Relaxed structures: Ir(001) on HfGeO4(001) (scheelite structure)

The metal film is strained to fit the substrate, and the learned potential PET-MAD placed it. DFT then relaxed the substrate's upper half and the film's two nearest planes, with the rest of the film rigid.

The interface (16 Ge, 16 Hf, 52 Ir and 64 O atoms), relaxed in r2SCAN+rVV10:
148
Lattice="9.6913 0 0 0 9.6913 0 0 0 28.3667" pbc="T T F"
O 1.046 1.183 5.5
O 5.892 1.183 5.5
O 3.799 3.662 5.5
O 8.645 3.662 5.5
O 1.046 6.029 5.5
O 5.892 6.029 5.5
O 3.799 8.507 5.5
O 8.645 8.507 5.5
Ge 0 2.422 6.219
Ge 4.846 2.422 6.219
Ge 0 7.268 6.219
Ge 4.846 7.268 6.219
Hf 2.423 0 6.467
Hf 7.269 0 6.467
Hf 2.423 4.845 6.467
Hf 7.269 4.845 6.467
O 3.605 1.541 7.173
O 8.451 1.541 7.173
O 1.24 3.304 7.172
O 6.086 3.304 7.172
O 3.605 6.387 7.173
O 8.451 6.387 7.173
O 1.24 8.149 7.172
O 6.086 8.149 7.172
O 1.325 0.839 8.188
O 6.171 0.839 8.188
O 3.52 4.006 8.188
O 8.366 4.006 8.188
O 1.325 5.685 8.188
O 6.171 5.685 8.188
O 3.52 8.852 8.188
O 8.366 8.852 8.188
Ge 0 0 9.004
Ge 4.846 0 9.004
Hf 2.423 2.423 9.004
Hf 7.268 2.423 9.004
Ge 0 4.846 9.004
Ge 4.846 4.846 9.004
Hf 2.423 7.268 9.004
Hf 7.268 7.268 9.004
O 4.01 1.3 9.866
O 8.855 1.3 9.866
O 0.836 3.546 9.866
O 5.682 3.546 9.866
O 4.01 6.145 9.866
O 8.855 6.145 9.866
O 0.836 8.392 9.866
O 5.682 8.392 9.866
O 1.567 1.282 10.742
O 6.429 1.295 10.724
O 3.262 3.549 10.725
O 8.124 3.562 10.743
O 1.592 6.17 10.85
O 6.444 6.157 10.827
O 3.247 8.377 10.827
O 8.099 8.365 10.849
Hf 0 2.422 11.592
Hf 4.846 2.422 11.573
Ge 2.494 4.861 11.628
Ge 7.373 4.889 11.634
Ge 2.318 9.646 11.633
Ge 7.197 9.674 11.627
Hf -0.001 7.267 11.747
Hf 4.846 7.266 11.659
O 3.846 5.664 12.433
O 5.846 8.869 12.432
O 3.559 0.883 12.503
O 8.462 0.872 12.485
O 1.23 3.97 12.487
O 6.133 3.959 12.506
O 8.651 5.681 12.552
O 1.041 8.852 12.551
O 1.068 1.546 13.31
O 5.911 1.512 13.251
O 3.782 3.329 13.253
O 8.625 3.294 13.31
O 1.171 6.461 13.613
O 6.091 6.509 13.598
O 3.602 8.022 13.601
O 8.521 8.073 13.612
Ge 2.506 2.344 13.975
Ge 7.186 2.497 13.975
Hf 9.512 0.086 14.246
Hf 0.18 4.755 14.249
Hf 4.98 4.902 14.158
Hf 4.713 9.63 14.154
Ge 2.417 7.143 14.806
Ge 7.276 7.387 14.805
O 3.598 1.396 14.999
O 8.097 1.422 15.042
O 1.593 3.415 15.044
O 6.088 3.438 15
O 3.313 5.569 15.007
O 6.376 8.958 15.007
O 8.244 4.907 15.435
O 1.442 9.613 15.437
Ir 6.988 5.883 16.774
Ir 2.697 8.637 16.778
Ir 0.351 0.551 17.048
Ir 4.075 1.291 16.998
Ir 5.612 3.538 16.999
Ir 9.333 4.277 17.048
Ir 3.366 5.035 17.024
Ir 1.092 6.5 17.034
Ir 8.594 8.017 17.033
Ir 6.32 9.483 17.025
Ir 7.865 2.002 17.052
Ir 1.82 2.826 17.052
Ir 4.844 7.259 17.111
Ir 8.207 0.157 18.905
Ir 2.241 0.956 18.9
Ir 5.941 1.647 18.867
Ir 9.689 2.414 18.9
Ir 3.745 3.18 18.867
Ir 7.445 3.87 18.901
Ir 1.479 4.67 18.905
Ir 5.245 5.374 18.881
Ir 8.939 6.143 18.915
Ir 2.966 6.91 18.891
Ir 6.72 7.609 18.892
Ir 0.747 8.375 18.915
Ir 4.441 9.144 18.88
Ir 0.37 0.549 20.836
Ir 4.098 1.295 20.836
Ir 7.825 2.041 20.836
Ir 1.861 2.786 20.836
Ir 5.589 3.531 20.836
Ir 9.316 4.277 20.836
Ir 3.352 5.022 20.836
Ir 7.08 5.768 20.836
Ir 1.116 6.513 20.836
Ir 4.843 7.259 20.836
Ir 8.57 8.004 20.836
Ir 2.607 8.75 20.836
Ir 6.334 9.495 20.836
Ir 8.198 0.177 22.753
Ir 2.234 0.922 22.753
Ir 5.961 1.668 22.753
Ir 9.689 2.413 22.753
Ir 3.725 3.159 22.753
Ir 7.452 3.904 22.753
Ir 1.488 4.65 22.753
Ir 5.216 5.395 22.753
Ir 8.943 6.141 22.753
Ir 2.979 6.886 22.753
Ir 6.707 7.632 22.753
Ir 0.743 8.377 22.753
Ir 4.47 9.123 22.753

The substrate's slab alone (16 Ge, 16 Hf and 64 O atoms), relaxed in r2SCAN+rVV10:
96
Lattice="9.6913 0 0 0 9.6913 0 0 0 28.3667" pbc="T T F"
O 1.046 1.183 5.5
O 5.892 1.183 5.5
O 3.799 3.662 5.5
O 8.645 3.662 5.5
O 1.046 6.029 5.5
O 5.892 6.029 5.5
O 3.799 8.507 5.5
O 8.645 8.507 5.5
Ge 0 2.422 6.219
Ge 4.846 2.422 6.219
Ge 0 7.268 6.219
Ge 4.846 7.268 6.219
Hf 2.423 0 6.467
Hf 7.269 0 6.467
Hf 2.423 4.845 6.467
Hf 7.269 4.845 6.467
O 3.605 1.541 7.173
O 8.451 1.541 7.173
O 1.24 3.304 7.172
O 6.086 3.304 7.172
O 3.605 6.387 7.173
O 8.451 6.387 7.173
O 1.24 8.149 7.172
O 6.086 8.149 7.172
O 1.325 0.839 8.188
O 6.171 0.839 8.188
O 3.52 4.006 8.188
O 8.366 4.006 8.188
O 1.325 5.685 8.188
O 6.171 5.685 8.188
O 3.52 8.852 8.188
O 8.366 8.852 8.188
Ge 0 0 9.004
Ge 4.846 0 9.004
Hf 2.423 2.423 9.004
Hf 7.268 2.423 9.004
Ge 0 4.846 9.004
Ge 4.846 4.846 9.004
Hf 2.423 7.268 9.004
Hf 7.268 7.268 9.004
O 4.01 1.3 9.866
O 8.855 1.3 9.866
O 0.836 3.546 9.866
O 5.682 3.546 9.866
O 4.01 6.145 9.866
O 8.855 6.145 9.866
O 0.836 8.392 9.866
O 5.682 8.392 9.866
O 1.587 1.314 10.798
O 6.432 1.314 10.798
O 3.259 3.531 10.798
O 8.104 3.531 10.798
O 1.587 6.16 10.798
O 6.432 6.16 10.798
O 3.259 8.377 10.798
O 8.104 8.377 10.798
Ge 2.422 -0.001 11.643
Ge 7.268 -0.001 11.643
Hf 0 2.422 11.646
Hf 4.845 2.422 11.646
Ge 2.422 4.845 11.643
Ge 7.268 4.845 11.643
Hf 0 7.268 11.646
Hf 4.845 7.268 11.646
O 3.75 0.838 12.457
O 8.596 0.838 12.457
O 1.095 4.007 12.457
O 5.941 4.007 12.457
O 3.75 5.684 12.457
O 8.596 5.683 12.457
O 1.095 8.853 12.457
O 5.941 8.853 12.457
O 1.182 1.541 13.481
O 6.028 1.541 13.481
O 3.663 3.304 13.481
O 8.508 3.304 13.481
O 1.182 6.387 13.481
O 6.028 6.387 13.481
O 3.663 8.149 13.481
O 8.508 8.149 13.481
Hf 0 -0.001 14.184
Hf 4.845 -0.001 14.184
Hf 0 4.845 14.184
Hf 4.845 4.845 14.184
Ge 2.422 2.422 14.432
Ge 7.268 2.422 14.432
Ge 2.422 7.268 14.432
Ge 7.268 7.268 14.432
O 3.468 1.182 15.149
O 8.314 1.182 15.15
O 1.376 3.663 15.15
O 6.222 3.663 15.15
O 3.468 6.027 15.149
O 8.314 6.027 15.15
O 1.376 8.508 15.15
O 6.222 8.508 15.15

The strained film alone (52 Ir atoms), relaxed in r2SCAN+rVV10:
52
Lattice="9.6913 0 0 0 9.6913 0 0 0 28.3667" pbc="T T F"
Ir 0.481 0.698 17.415
Ir 4.208 1.443 17.415
Ir 7.936 2.188 17.415
Ir 1.972 2.934 17.415
Ir 5.699 3.679 17.415
Ir 9.427 4.425 17.415
Ir 3.463 5.17 17.415
Ir 7.19 5.916 17.415
Ir 1.226 6.661 17.415
Ir 4.954 7.407 17.415
Ir 8.681 8.152 17.415
Ir 2.717 8.898 17.415
Ir 6.445 9.643 17.415
Ir 8.309 0.325 19.255
Ir 2.345 1.07 19.255
Ir 6.073 1.816 19.255
Ir 0.109 2.561 19.255
Ir 3.836 3.307 19.255
Ir 7.564 4.052 19.255
Ir 1.6 4.798 19.255
Ir 5.327 5.543 19.255
Ir 9.055 6.289 19.255
Ir 3.091 7.034 19.255
Ir 6.818 7.78 19.255
Ir 0.854 8.525 19.255
Ir 4.582 9.271 19.255
Ir 0.482 0.698 21.203
Ir 4.209 1.444 21.203
Ir 7.937 2.189 21.203
Ir 1.973 2.935 21.203
Ir 5.7 3.68 21.203
Ir 9.428 4.426 21.203
Ir 3.464 5.171 21.203
Ir 7.191 5.917 21.203
Ir 1.227 6.662 21.203
Ir 4.955 7.408 21.203
Ir 8.682 8.153 21.203
Ir 2.718 8.899 21.203
Ir 6.446 9.644 21.203
Ir 8.309 0.326 23.121
Ir 2.345 1.071 23.121
Ir 6.073 1.817 23.121
Ir 0.109 2.562 23.121
Ir 3.836 3.307 23.121
Ir 7.564 4.053 23.121
Ir 1.6 4.798 23.121
Ir 5.327 5.544 23.121
Ir 9.055 6.289 23.121
Ir 3.091 7.035 23.121
Ir 6.818 7.78 23.121
Ir 0.854 8.526 23.121
Ir 4.582 9.271 23.121
